Relaxed structures from a DFT study of a vacancy of W in free-standing monolayer WS2 (2H) under 2% biaxial tension

They can include metastable forms and reference structures, such as a clean host or a free molecule. Learned potentials proposed many of the starting structures, and made any amorphous part.

A slab (S72W35, charge +1, net moment 3 μB), relaxed in r2SCAN+rVV10:
107
Lattice="19.4003 0 0 -9.7001 16.8011 0 0 0 19" pbc="T T F"
S -1.618 4.725 7.946
S -6.417 13.038 7.946
S 6.406 13.023 7.944
S 4.782 15.838 7.944
S 16.197 1.841 7.98
S -0.002 1.912 8.042
S 3.235 1.867 7.966
S 6.476 1.873 7.959
S 9.703 1.873 7.957
S 12.936 1.873 7.958
S 1.627 4.714 7.952
S 4.86 4.673 7.959
S 8.09 4.671 7.958
S 11.319 4.669 7.959
S 14.55 4.665 7.956
S -3.236 7.478 7.957
S 0.001 7.489 7.954
S 3.239 7.478 7.955
S 6.473 7.467 7.957
S 9.703 7.469 7.959
S 12.932 7.467 7.957
S -4.842 10.26 7.957
S -1.614 10.269 7.954
S 1.611 10.266 7.955
S 4.839 10.253 7.956
S 8.09 10.267 7.959
S 11.314 10.269 7.957
S -3.214 13.058 7.954
S -0.004 13.064 7.955
S 3.206 13.052 7.953
S 9.693 13.108 7.982
S -8.043 15.842 8.041
S 7.986 15.811 8.009
S -4.805 15.854 7.953
S -1.605 15.867 7.955
S 1.598 15.865 7.955
W 6.493 0.003 9.502
W 9.698 0.004 9.501
W 12.906 0.002 9.5
W 4.856 2.804 9.502
W 8.09 2.805 9.502
W 11.318 2.802 9.501
W 14.562 2.797 9.5
W -1.588 2.892 9.5
W 1.638 2.866 9.501
W 0.002 5.634 9.501
W 3.249 5.622 9.502
W 6.474 5.604 9.502
W 9.704 5.603 9.501
W 12.936 5.602 9.501
W 16.155 5.615 9.501
W -1.617 8.411 9.501
W 1.619 8.408 9.501
W 4.853 8.397 9.502
W 8.085 8.402 9.501
W 11.319 8.403 9.501
W 14.549 8.4 9.501
W -3.225 11.196 9.501
W -0.001 11.2 9.501
W 3.222 11.191 9.501
W 6.455 11.177 9.501
W 9.703 11.213 9.501
W 12.94 11.184 9.501
W -7.987 13.98 9.501
W -4.82 13.986 9.501
W -1.609 14 9.501
W 1.602 13.996 9.501
W 4.812 13.979 9.5
W 7.978 13.957 9.5
W 6.376 16.734 9.499
W -6.399 16.787 9.502
S 16.197 1.84 11.019
S -0.001 1.914 10.961
S 3.235 1.868 11.037
S 6.477 1.872 11.044
S 9.704 1.873 11.045
S 12.937 1.873 11.042
S 1.627 4.714 11.05
S 4.86 4.674 11.045
S 8.09 4.671 11.045
S 11.319 4.669 11.043
S 14.55 4.664 11.044
S -3.237 7.478 11.045
S 0.001 7.489 11.048
S 3.238 7.478 11.048
S 6.473 7.468 11.046
S 9.703 7.469 11.043
S 12.933 7.467 11.045
S -4.843 10.26 11.045
S -1.614 10.269 11.047
S 1.611 10.267 11.047
S 4.839 10.254 11.046
S 8.09 10.268 11.043
S 11.314 10.269 11.045
S -3.214 13.058 11.048
S -0.003 13.064 11.047
S 3.207 13.053 11.047
S 9.692 13.109 11.019
S -8.041 15.842 10.965
S 7.988 15.812 10.988
S -1.604 15.867 11.048
S 1.6 15.866 11.046
S -1.618 4.724 11.055
S -6.417 13.037 11.056
S 6.406 13.024 11.056
S 4.783 15.838 11.056
S -4.804 15.854 11.05

A slab (S72W35, charge +1, net moment 1 μB), relaxed in r2SCAN+rVV10:
107
Lattice="19.4003 0 0 -9.7001 16.8011 0 0 0 19" pbc="T T F"
S 0.039 2.044 7.937
S 14.568 4.65 7.948
S -1.614 4.736 7.947
S 4.871 4.682 7.948
S 1.644 4.759 7.944
S 12.944 7.45 7.95
S -3.234 7.484 7.948
S -0.001 7.507 7.942
S 3.239 7.493 7.945
S 6.476 7.462 7.949
S 4.83 10.249 7.946
S 8.082 10.243 7.949
S -1.625 10.28 7.949
S 1.601 10.276 7.948
S -6.445 13.037 7.932
S 3.198 13.048 7.943
S 6.404 13.002 7.948
S -0.015 13.069 7.95
S 4.786 15.828 7.949
S 7.945 15.753 7.946
S -4.812 15.864 7.929
S 1.602 15.859 7.95
S 16.233 1.828 7.974
S 3.242 1.889 7.955
S 6.491 1.875 7.956
S 9.721 1.866 7.95
S 12.958 1.859 7.95
S 8.102 4.664 7.951
S 11.334 4.656 7.951
S 9.712 7.453 7.951
S 11.32 10.244 7.959
S -4.846 10.256 7.952
S -3.243 13.073 7.967
S 9.684 13.055 7.966
S -1.604 15.869 7.951
S -8.346 16.017 8.471
W 3.397 0.04 9.498
W 6.49 0.003 9.497
W 9.704 0.001 9.496
W 4.862 2.816 9.493
W 8.109 2.8 9.495
W 11.34 2.792 9.494
W 14.587 2.779 9.49
W -1.547 2.88 9.489
W 1.613 2.909 9.486
W -3.239 5.624 9.491
W 3.265 5.643 9.493
W 6.484 5.602 9.493
W 9.717 5.591 9.494
W 12.952 5.585 9.493
W 0.01 5.661 9.491
W -4.849 8.397 9.496
W -1.619 8.42 9.494
W 1.615 8.42 9.493
W 4.851 8.399 9.493
W 8.09 8.385 9.494
W 11.33 8.379 9.496
W -3.239 11.197 9.498
W -0.013 11.208 9.496
W 3.214 11.191 9.494
W 6.446 11.151 9.493
W 9.691 11.185 9.498
W 12.941 11.179 9.499
W 11.366 13.84 9.503
W -4.874 14.016 9.5
W -1.616 14.008 9.498
W 1.598 13.993 9.496
W 4.801 13.961 9.494
W 7.982 13.952 9.504
W 6.428 16.702 9.483
W 3.209 16.793 9.495
S -8.33 16.013 10.551
S 16.236 1.825 11
S 3.24 1.894 11.03
S 6.49 1.878 11.034
S 9.722 1.868 11.04
S 12.961 1.86 11.036
S 0.032 2.032 11.03
S 14.57 4.648 11.035
S -1.614 4.733 11.033
S 4.87 4.682 11.038
S 8.102 4.665 11.037
S 11.335 4.657 11.036
S 1.641 4.753 11.037
S 12.944 7.447 11.04
S -3.233 7.48 11.04
S 0 7.504 11.044
S 3.239 7.492 11.041
S 6.475 7.462 11.037
S 9.711 7.452 11.037
S 4.83 10.248 11.04
S 8.079 10.241 11.039
S 11.319 10.241 11.036
S -4.845 10.253 11.044
S -1.624 10.277 11.043
S 1.603 10.274 11.041
S 3.199 13.047 11.045
S 6.397 12.995 11.042
S 9.683 13.05 11.038
S -3.241 13.072 11.032
S -0.013 13.068 11.044
S 7.952 15.744 11.04
S 4.795 15.831 11.036
S -1.603 15.871 11.044
S 1.604 15.86 11.042
S -6.443 13.034 11.071
S -4.81 15.868 11.069

A slab (S72W35, charge +1, net moment 3 μB), relaxed in HSE06:
107
Lattice="19.3326 0 0 -9.6663 16.7425 0 0 0 19" pbc="T T F"
S -1.614 4.716 7.944
S -6.389 12.986 7.943
S 16.148 1.83 7.99
S 3.239 1.87 7.966
S 6.463 1.867 7.963
S 9.674 1.866 7.961
S 12.893 1.864 7.961
S 14.499 4.645 7.962
S 1.626 4.702 7.951
S 4.849 4.663 7.963
S 8.066 4.657 7.961
S 11.282 4.653 7.963
S 6.453 7.445 7.961
S 9.67 7.444 7.963
S 12.887 7.44 7.96
S -3.227 7.452 7.961
S 0.001 7.462 7.959
S 3.228 7.454 7.957
S -4.826 10.221 7.961
S -1.611 10.231 7.957
S 1.602 10.229 7.958
S 4.818 10.216 7.959
S 8.061 10.234 7.961
S 11.272 10.233 7.962
S -3.204 13.012 7.959
S -0.007 13.015 7.958
S 3.186 13.001 7.955
S 6.374 12.971 7.952
S 9.659 13.069 7.99
S 7.908 15.727 7.967
S -4.781 15.799 7.951
S -1.597 15.811 7.957
S 1.59 15.807 7.959
S 4.754 15.776 7.952
S -0.001 1.895 8.086
S -8.026 15.794 8.087
W 3.318 -0.001 9.5
W 6.475 0.001 9.5
W 9.664 0.003 9.5
W 12.855 -0.001 9.5
W 4.85 2.8 9.5
W 8.069 2.798 9.5
W 11.284 2.791 9.5
W 14.509 2.783 9.5
W -1.597 2.907 9.5
W 1.658 2.874 9.5
W 0.002 5.611 9.5
W 3.239 5.607 9.5
W 6.457 5.588 9.5
W 9.673 5.584 9.5
W 12.892 5.582 9.5
W 16.1 5.596 9.5
W -1.613 8.381 9.5
W 1.614 8.378 9.5
W 4.835 8.368 9.5
W 8.059 8.376 9.5
W 11.281 8.373 9.5
W 14.496 8.369 9.5
W 3.205 11.15 9.5
W 6.427 11.133 9.5
W 12.896 11.145 9.5
W -3.215 11.155 9.5
W -0.006 11.158 9.5
W 9.665 11.174 9.5
W -7.947 13.905 9.5
W -4.806 13.938 9.5
W 1.593 13.943 9.5
W 4.78 13.921 9.5
W 7.934 13.927 9.5
W -1.604 13.951 9.5
W 6.362 16.65 9.5
S -0.001 1.896 10.914
S -8.025 15.793 10.913
S 16.147 1.83 11.01
S 3.239 1.87 11.034
S 6.463 1.867 11.038
S 9.674 1.866 11.04
S 12.893 1.863 11.039
S 14.499 4.645 11.038
S 1.626 4.702 11.049
S 4.849 4.663 11.038
S 8.066 4.657 11.04
S 11.282 4.653 11.038
S 6.453 7.445 11.04
S 9.67 7.444 11.038
S 12.887 7.44 11.04
S -3.227 7.452 11.04
S 0.001 7.462 11.041
S 3.228 7.454 11.043
S -4.826 10.221 11.04
S -1.611 10.231 11.043
S 1.602 10.229 11.042
S 4.818 10.216 11.041
S 8.061 10.234 11.039
S 11.272 10.233 11.038
S -3.204 13.012 11.041
S -0.007 13.015 11.042
S 3.186 13.001 11.045
S 6.374 12.971 11.047
S 9.659 13.069 11.01
S 7.908 15.727 11.033
S -4.781 15.799 11.049
S -1.597 15.811 11.043
S 1.59 15.807 11.041
S 4.754 15.776 11.047
S -1.614 4.716 11.057
S -6.389 12.986 11.056

A slab (S72W35, net moment 2 μB), relaxed in HSE06:
107
Lattice="19.3326 0 0 -9.6663 16.7425 0 0 0 19" pbc="T T F"
S -6.394 12.995 7.948
S 7.877 15.69 7.944
S 16.177 1.81 7.998
S 3.227 1.875 7.973
S 6.462 1.868 7.966
S 9.68 1.865 7.964
S 12.909 1.859 7.966
S 0.021 1.987 7.967
S 11.291 4.648 7.966
S 14.514 4.637 7.965
S -1.608 4.711 7.961
S 1.63 4.712 7.963
S 4.849 4.661 7.964
S 8.07 4.655 7.964
S 6.454 7.442 7.964
S 9.675 7.442 7.965
S 12.893 7.436 7.964
S -3.224 7.454 7.963
S 0 7.469 7.958
S 3.225 7.456 7.959
S -4.828 10.224 7.963
S -1.614 10.235 7.96
S 1.597 10.23 7.96
S 4.812 10.211 7.961
S 8.06 10.233 7.964
S 11.272 10.236 7.966
S -3.208 13.016 7.962
S -0.012 13.017 7.96
S 3.178 12.997 7.955
S 6.362 12.957 7.958
S 9.657 13.076 7.995
S -4.785 15.804 7.954
S -1.599 15.812 7.96
S 1.589 15.805 7.961
S 4.75 15.77 7.96
S -8.04 15.814 8.093
W 3.312 0.005 9.502
W 6.474 0.002 9.502
W 9.665 0.001 9.502
W 4.847 2.8 9.502
W 8.072 2.796 9.502
W 11.294 2.788 9.502
W 14.533 2.774 9.501
W -1.522 2.862 9.501
W 1.623 2.86 9.502
W -3.228 5.6 9.502
W 0.006 5.628 9.502
W 3.243 5.612 9.502
W 6.459 5.585 9.502
W 9.679 5.581 9.502
W 12.902 5.574 9.502
W -4.833 8.371 9.502
W -1.612 8.385 9.502
W 1.609 8.381 9.502
W 4.832 8.366 9.502
W 8.062 8.374 9.502
W 11.284 8.372 9.502
W -6.437 11.15 9.502
W 3.199 11.148 9.502
W 6.42 11.122 9.502
W -3.218 11.159 9.502
W -0.01 11.161 9.502
W 9.663 11.176 9.502
W -7.953 13.923 9.502
W -4.809 13.942 9.502
W 1.588 13.941 9.502
W 4.769 13.91 9.502
W 7.92 13.929 9.501
W -1.607 13.953 9.502
W 6.376 16.638 9.5
W 3.187 16.736 9.502
S -8.041 15.815 10.91
S 16.177 1.81 11.003
S 3.227 1.875 11.031
S 6.462 1.868 11.038
S 9.68 1.865 11.04
S 12.909 1.859 11.037
S 0.021 1.983 11.034
S 11.29 4.648 11.038
S 14.514 4.636 11.039
S -1.607 4.71 11.042
S 1.629 4.711 11.04
S 4.849 4.661 11.039
S 8.07 4.655 11.04
S 6.454 7.442 11.039
S 9.675 7.442 11.038
S 12.892 7.436 11.04
S -3.224 7.454 11.041
S 0 7.468 11.046
S 3.225 7.456 11.044
S -4.828 10.225 11.041
S -1.615 10.235 11.044
S 1.597 10.23 11.044
S 4.812 10.211 11.043
S 8.061 10.232 11.04
S 11.272 10.236 11.038
S -3.208 13.016 11.043
S -0.012 13.017 11.044
S 3.179 12.997 11.048
S 6.363 12.958 11.046
S 9.657 13.076 11.008
S -1.599 15.812 11.045
S 1.589 15.805 11.043
S 4.752 15.77 11.043
S -6.394 12.995 11.056
S 7.882 15.693 11.054
S -4.785 15.804 11.05

A slab (S72W35, charge +2), relaxed in HSE06:
107
Lattice="19.3326 0 0 -9.6663 16.7425 0 0 0 19" pbc="T T F"
S -7.904 15.723 7.943
S 3.165 1.827 7.993
S 16.167 1.828 7.997
S 6.431 1.862 7.966
S 9.666 1.864 7.969
S 12.901 1.861 7.969
S 0.002 2.031 7.951
S 4.827 4.64 7.967
S 8.052 4.65 7.97
S 11.279 4.65 7.97
S 14.504 4.639 7.968
S -1.618 4.719 7.962
S 1.618 4.723 7.961
S 6.447 7.439 7.969
S 9.666 7.443 7.97
S 12.884 7.439 7.969
S -3.226 7.456 7.964
S 0 7.471 7.959
S 3.225 7.456 7.964
S -4.823 10.22 7.963
S -1.607 10.234 7.962
S 1.607 10.234 7.963
S 4.822 10.221 7.964
S 8.061 10.242 7.967
S 11.27 10.242 7.966
S -6.385 12.979 7.959
S -3.196 13.007 7.958
S 0 13.017 7.962
S 3.196 13.007 7.959
S 6.385 12.981 7.961
S 9.665 13.088 7.992
S 7.906 15.729 7.95
S -4.769 15.783 7.959
S -1.596 15.809 7.962
S 1.596 15.809 7.964
S 4.768 15.784 7.961
W 6.472 -0.001 9.498
W 9.666 0.001 9.499
W 12.859 -0.001 9.501
W 4.811 2.778 9.499
W 8.049 2.789 9.499
W 11.283 2.789 9.5
W 14.521 2.778 9.502
W -1.558 2.878 9.506
W 1.558 2.878 9.498
W -3.236 5.606 9.5
W -0.001 5.633 9.5
W 3.235 5.606 9.501
W 6.44 5.577 9.499
W 9.666 5.581 9.499
W 12.892 5.577 9.5
W -4.835 8.371 9.499
W -1.612 8.384 9.499
W 1.611 8.384 9.5
W 4.834 8.371 9.5
W 8.056 8.377 9.499
W 11.275 8.377 9.499
W -6.429 11.137 9.499
W 6.428 11.138 9.5
W -3.212 11.155 9.499
W -0.001 11.162 9.499
W 3.211 11.155 9.5
W 9.666 11.187 9.499
W -4.788 13.926 9.499
W -1.6 13.946 9.498
W 1.6 13.946 9.499
W 4.788 13.926 9.5
W -7.953 13.955 9.496
W 7.952 13.954 9.501
W -6.396 16.653 9.501
W 6.395 16.653 9.502
S 3.165 1.828 11.006
S 16.166 1.827 11.01
S 6.432 1.861 11.031
S 9.665 1.864 11.03
S 12.899 1.861 11.033
S 4.828 4.639 11.032
S 8.053 4.649 11.029
S 14.504 4.641 11.033
S -1.62 4.725 11.041
S 1.618 4.722 11.04
S 11.279 4.65 11.029
S 6.447 7.439 11.03
S 9.666 7.444 11.029
S 12.885 7.44 11.03
S -3.227 7.457 11.035
S -0.001 7.472 11.04
S 3.225 7.456 11.036
S -4.823 10.221 11.034
S -1.608 10.234 11.035
S 1.606 10.234 11.036
S 4.822 10.221 11.035
S 8.062 10.242 11.031
S 11.27 10.242 11.031
S -6.386 12.98 11.038
S -3.196 13.007 11.039
S -0.001 13.017 11.035
S 3.195 13.007 11.04
S 6.385 12.979 11.04
S 9.667 13.087 11.005
S -4.766 15.783 11.038
S -1.597 15.808 11.034
S 1.595 15.808 11.035
S 4.766 15.783 11.041
S -0.003 2.036 11.057
S -7.905 15.728 11.051
S 7.904 15.723 11.057

A slab (S72W35, charge -1, net moment 1 μB), relaxed in r2SCAN+rVV10:
107
Lattice="19.4003 0 0 -9.7001 16.8011 0 0 0 19" pbc="T T F"
S 7.92 15.774 7.939
S 16.224 1.826 7.994
S 3.21 1.853 7.98
S 6.468 1.87 7.963
S 9.704 1.871 7.962
S 12.947 1.869 7.964
S -0.001 1.99 7.962
S -1.62 4.733 7.959
S 1.629 4.72 7.965
S 4.853 4.666 7.963
S 8.088 4.669 7.963
S 11.323 4.667 7.963
S 14.56 4.658 7.962
S -3.234 7.483 7.959
S 0.002 7.494 7.955
S 3.236 7.48 7.957
S 6.473 7.468 7.962
S 9.704 7.471 7.963
S 12.934 7.467 7.963
S -4.836 10.258 7.959
S -1.612 10.269 7.957
S 1.609 10.267 7.957
S 4.833 10.251 7.957
S 8.092 10.278 7.963
S 11.314 10.28 7.961
S -6.41 13.031 7.958
S 3.199 13.047 7.953
S 6.4 13.017 7.958
S -3.208 13.055 7.954
S -0.004 13.061 7.957
S 9.693 13.139 7.993
S -7.976 15.804 7.961
S 4.774 15.836 7.959
S -4.797 15.851 7.964
S -1.603 15.863 7.957
S 1.595 15.861 7.958
W 6.499 -0.001 9.503
W 9.698 -0.001 9.503
W 4.844 2.796 9.504
W 8.086 2.803 9.503
W 11.324 2.8 9.503
W 14.577 2.789 9.503
W -1.536 2.874 9.503
W 1.597 2.852 9.504
W -3.243 5.627 9.503
W 0.002 5.649 9.504
W 3.248 5.628 9.504
W 6.47 5.601 9.503
W 9.705 5.603 9.503
W 12.941 5.598 9.503
W -4.846 8.402 9.503
W -1.614 8.414 9.504
W 1.617 8.411 9.503
W 4.848 8.398 9.503
W 8.087 8.407 9.502
W 11.318 8.409 9.503
W -6.448 11.179 9.503
W -3.22 11.196 9.503
W -0.002 11.199 9.503
W 3.217 11.19 9.503
W 6.445 11.17 9.502
W 9.704 11.23 9.502
W -7.978 14.034 9.502
W -4.807 13.978 9.503
W -1.607 13.995 9.503
W 1.6 13.992 9.503
W 4.795 13.969 9.502
W 7.974 14.001 9.501
W 6.412 16.708 9.501
W -6.43 16.758 9.504
W 3.196 16.797 9.503
S 16.224 1.824 11.011
S 3.211 1.853 11.029
S 6.468 1.869 11.044
S 9.704 1.871 11.044
S 12.947 1.868 11.042
S -0.001 1.991 11.046
S -1.62 4.733 11.048
S 1.629 4.721 11.043
S 4.853 4.667 11.044
S 8.089 4.67 11.044
S 11.323 4.668 11.043
S 14.559 4.658 11.044
S -3.234 7.483 11.048
S 3.237 7.481 11.049
S 6.473 7.469 11.044
S 9.704 7.472 11.043
S 12.934 7.467 11.043
S -4.837 10.258 11.047
S -1.612 10.27 11.05
S 1.61 10.267 11.049
S 4.834 10.252 11.048
S 8.092 10.278 11.041
S 11.313 10.28 11.043
S -6.411 13.031 11.047
S 6.401 13.018 11.045
S -0.004 13.061 11.049
S 9.692 13.139 11.009
S -7.974 15.803 11.046
S 4.775 15.836 11.045
S -4.797 15.85 11.043
S -1.603 15.863 11.049
S 1.596 15.861 11.048
S 0.002 7.495 11.052
S 3.2 13.048 11.052
S -3.208 13.055 11.052
S 7.923 15.774 11.061

A slab (S72W35, charge -1, net moment 3 μB), relaxed in r2SCAN+rVV10:
107
Lattice="19.4003 0 0 -9.7001 16.8011 0 0 0 19" pbc="T T F"
S -6.436 13.046 7.95
S -4.816 15.853 7.949
S 16.243 1.823 7.992
S 3.218 1.867 7.975
S 6.473 1.87 7.961
S 9.712 1.866 7.959
S 12.959 1.86 7.961
S 0.031 2.007 7.967
S 14.569 4.649 7.961
S -1.611 4.733 7.957
S 1.636 4.746 7.953
S 4.859 4.671 7.959
S 8.094 4.664 7.96
S 11.331 4.659 7.961
S -3.234 7.484 7.956
S 0.001 7.504 7.951
S 3.238 7.49 7.954
S 6.473 7.464 7.96
S 9.708 7.46 7.96
S 12.94 7.458 7.959
S -4.845 10.262 7.956
S -1.619 10.276 7.955
S 1.606 10.274 7.955
S 4.833 10.253 7.954
S 8.084 10.259 7.959
S 11.317 10.262 7.961
S 3.202 13.049 7.952
S 6.408 13.012 7.953
S -3.223 13.062 7.956
S -0.009 13.066 7.955
S 9.693 13.083 7.976
S 4.795 15.83 7.957
S 7.977 15.772 7.968
S -1.609 15.866 7.956
S 1.602 15.86 7.956
S -8.078 15.866 8.06
W 6.484 -0.001 9.5
W 4.851 2.804 9.5
W 8.094 2.798 9.501
W 11.335 2.792 9.501
W 14.589 2.778 9.5
W -1.537 2.875 9.5
W 1.61 2.894 9.5
W -3.236 5.626 9.5
W 3.253 5.638 9.5
W 6.475 5.599 9.501
W 9.712 5.594 9.501
W 12.95 5.589 9.501
W 0.009 5.658 9.5
W -4.848 8.403 9.501
W -1.617 8.42 9.501
W 1.616 8.419 9.501
W 4.85 8.401 9.501
W 8.09 8.395 9.501
W 11.324 8.393 9.501
W -6.457 11.187 9.5
W -3.231 11.2 9.5
W -0.007 11.205 9.501
W 3.217 11.192 9.501
W 6.444 11.165 9.501
W 9.698 11.2 9.5
W -8.033 13.961 9.5
W -4.831 13.991 9.5
W -1.614 14 9.5
W 1.6 13.992 9.501
W 4.804 13.965 9.501
W 7.998 13.961 9.5
W 6.441 16.694 9.501
W -6.405 16.778 9.5
W -0.001 16.799 9.5
W 3.21 16.791 9.5
S -8.079 15.867 10.938
S 16.244 1.823 11.008
S 3.217 1.866 11.025
S 6.473 1.87 11.04
S 9.712 1.866 11.042
S 12.959 1.86 11.04
S 0.031 2.005 11.031
S 14.569 4.649 11.04
S -1.611 4.733 11.043
S 1.635 4.745 11.047
S 4.859 4.671 11.042
S 8.094 4.664 11.041
S 11.331 4.659 11.04
S -3.234 7.484 11.045
S 0.001 7.504 11.049
S 3.238 7.489 11.047
S 6.473 7.464 11.041
S 9.708 7.46 11.041
S 12.94 7.458 11.042
S -4.845 10.263 11.045
S -1.619 10.276 11.046
S 1.606 10.273 11.047
S 4.833 10.253 11.047
S 8.085 10.259 11.042
S 11.317 10.262 11.04
S 3.202 13.049 11.05
S 6.408 13.012 11.048
S -3.223 13.062 11.045
S -0.009 13.066 11.046
S 9.693 13.084 11.025
S 4.794 15.83 11.044
S 7.976 15.772 11.033
S -1.61 15.866 11.045
S 1.602 15.86 11.045
S -6.437 13.047 11.05
S -4.816 15.853 11.051

A slab (S72W35, charge -1, net moment 1 μB), relaxed in r2SCAN+rVV10:
107
Lattice="19.4003 0 0 -9.7001 16.8011 0 0 0 19" pbc="T T F"
S -1.626 4.681 7.934
S 1.627 4.678 7.934
S -3.198 13.046 7.945
S 0 13.046 7.949
S 3.197 13.045 7.947
S -4.757 15.847 7.948
S -1.589 15.855 7.946
S 1.588 15.855 7.947
S 3.28 1.86 7.952
S 6.494 1.874 7.953
S 9.701 1.874 7.954
S 12.908 1.873 7.955
S 16.124 1.856 7.958
S 4.863 4.683 7.96
S 8.09 4.685 7.953
S 11.311 4.684 7.954
S 14.538 4.681 7.962
S 0 7.449 7.964
S -3.236 7.471 7.951
S 3.236 7.471 7.95
S 6.475 7.486 7.953
S 9.7 7.493 7.955
S 12.926 7.485 7.954
S -1.609 10.25 7.95
S 1.609 10.25 7.95
S -4.834 10.259 7.951
S 4.834 10.259 7.952
S 8.09 10.302 7.955
S 11.31 10.301 7.954
S -6.406 13.042 7.952
S 6.405 13.042 7.955
S 9.699 13.167 7.988
S -7.916 15.828 7.96
S 4.754 15.845 7.951
S 7.909 15.825 7.961
S -0.001 1.518 8.479
W 4.879 2.804 9.496
W 8.094 2.815 9.495
W 11.307 2.814 9.496
W 14.523 2.802 9.499
W 1.74 2.878 9.499
W 17.665 2.884 9.501
W -3.234 5.617 9.499
W 0.001 5.573 9.5
W 3.234 5.617 9.497
W 6.478 5.62 9.495
W 9.7 5.622 9.495
W 12.923 5.62 9.497
W -4.847 8.402 9.496
W -1.62 8.392 9.497
W 1.62 8.392 9.497
W 4.847 8.401 9.496
W 8.087 8.43 9.495
W 11.314 8.43 9.495
W -6.445 11.189 9.494
W -3.214 11.187 9.495
W 0 11.182 9.496
W 3.214 11.187 9.496
W 6.444 11.188 9.495
W 9.701 11.254 9.495
W -7.975 14.042 9.495
W -4.789 13.98 9.494
W -1.599 13.987 9.494
W 1.597 13.986 9.496
W 4.787 13.98 9.497
W 7.975 14.038 9.498
W -6.361 16.776 9.494
W -3.175 16.796 9.494
W -0.001 16.797 9.495
W 3.173 16.796 9.497
W 6.358 16.767 9.498
S 0 1.523 10.529
S 3.282 1.858 11.041
S 6.495 1.873 11.037
S 9.7 1.874 11.037
S 12.906 1.873 11.04
S 16.122 1.855 11.042
S 4.865 4.683 11.032
S 8.09 4.685 11.037
S 11.31 4.685 11.037
S 14.536 4.682 11.034
S -3.237 7.473 11.043
S 0.001 7.451 11.032
S 3.237 7.472 11.043
S 6.476 7.486 11.037
S 9.7 7.493 11.035
S 12.925 7.486 11.037
S -4.835 10.26 11.038
S -1.61 10.251 11.041
S 1.609 10.251 11.042
S 4.835 10.259 11.039
S 8.091 10.301 11.035
S 11.31 10.301 11.035
S -6.405 13.042 11.036
S -3.199 13.046 11.043
S -0.001 13.047 11.041
S 3.197 13.045 11.045
S 6.404 13.04 11.038
S 9.7 13.166 11.004
S -7.916 15.827 11.03
S -4.757 15.847 11.04
S 4.753 15.844 11.044
S 7.909 15.823 11.037
S -1.59 15.854 11.043
S 1.587 15.854 11.045
S -1.627 4.683 11.066
S 1.63 4.679 11.063

A slab (S72W35, charge -1, net moment 1 μB), relaxed in HSE06:
107
Lattice="19.3326 0 0 -9.6663 16.7425 0 0 0 19" pbc="T T F"
S 0.001 7.472 7.948
S -3.196 13.008 7.95
S 7.872 15.706 7.941
S 3.202 1.847 7.975
S 16.17 1.814 7.995
S 6.447 1.863 7.958
S 9.671 1.865 7.958
S 12.902 1.862 7.961
S -0.002 2.002 7.956
S 14.508 4.641 7.958
S -1.615 4.724 7.952
S 1.624 4.71 7.957
S 4.838 4.652 7.957
S 8.061 4.654 7.958
S 11.283 4.651 7.959
S 6.451 7.443 7.958
S 9.67 7.446 7.96
S 12.888 7.441 7.96
S -3.224 7.458 7.954
S 3.225 7.456 7.952
S -4.82 10.222 7.955
S -1.607 10.234 7.951
S 1.602 10.231 7.952
S 4.815 10.215 7.955
S 8.064 10.243 7.963
S 11.272 10.244 7.961
S -6.383 12.982 7.955
S -0.005 13.015 7.952
S 3.183 12.999 7.95
S 6.369 12.967 7.958
S 9.656 13.097 7.999
S -7.935 15.739 7.961
S -4.776 15.793 7.959
S -1.597 15.807 7.952
S 1.588 15.805 7.954
S 4.748 15.774 7.957
W 9.663 -0.001 9.494
W 4.83 2.788 9.493
W 8.059 2.794 9.494
W 11.285 2.79 9.495
W 14.526 2.779 9.495
W -1.53 2.876 9.494
W 1.598 2.853 9.493
W -3.233 5.608 9.494
W 0.002 5.634 9.493
W 3.238 5.611 9.493
W 6.449 5.582 9.494
W 9.671 5.584 9.495
W 12.895 5.578 9.495
W -4.83 8.373 9.494
W -1.609 8.386 9.493
W 1.61 8.383 9.493
W 4.831 8.368 9.494
W 8.059 8.378 9.496
W 11.278 8.379 9.496
W -6.426 11.138 9.496
W 3.203 11.149 9.495
W 6.42 11.129 9.497
W -3.209 11.156 9.494
W -0.003 11.16 9.494
W 9.67 11.19 9.498
W -4.786 13.927 9.495
W -1.601 13.946 9.494
W 1.591 13.942 9.495
W 4.77 13.915 9.498
W 7.931 13.942 9.5
W -7.939 13.98 9.498
W 6.374 16.641 9.498
W -6.396 16.699 9.496
W -3.189 16.741 9.494
W 3.182 16.737 9.496
S 3.202 1.849 11.013
S 16.171 1.816 10.996
S 6.447 1.864 11.029
S 9.67 1.865 11.03
S 12.901 1.863 11.03
S -0.001 2.002 11.031
S 14.508 4.642 11.031
S -1.614 4.724 11.035
S 1.624 4.71 11.029
S 4.837 4.652 11.029
S 8.061 4.654 11.03
S 11.283 4.651 11.03
S 6.45 7.442 11.031
S 9.67 7.445 11.031
S 12.889 7.441 11.03
S -3.223 7.458 11.033
S 0.001 7.471 11.038
S 3.224 7.455 11.035
S -4.819 10.221 11.035
S -1.607 10.233 11.036
S 1.601 10.23 11.036
S 4.814 10.213 11.036
S 8.064 10.241 11.031
S 11.274 10.243 11.033
S -6.381 12.982 11.038
S -3.195 13.008 11.039
S -0.006 13.014 11.036
S 3.181 12.998 11.042
S 6.367 12.965 11.039
S 9.658 13.096 10.999
S -7.931 15.74 11.035
S -4.775 15.793 11.031
S -1.598 15.807 11.036
S 1.586 15.805 11.036
S 4.747 15.775 11.038
S 7.871 15.706 11.059
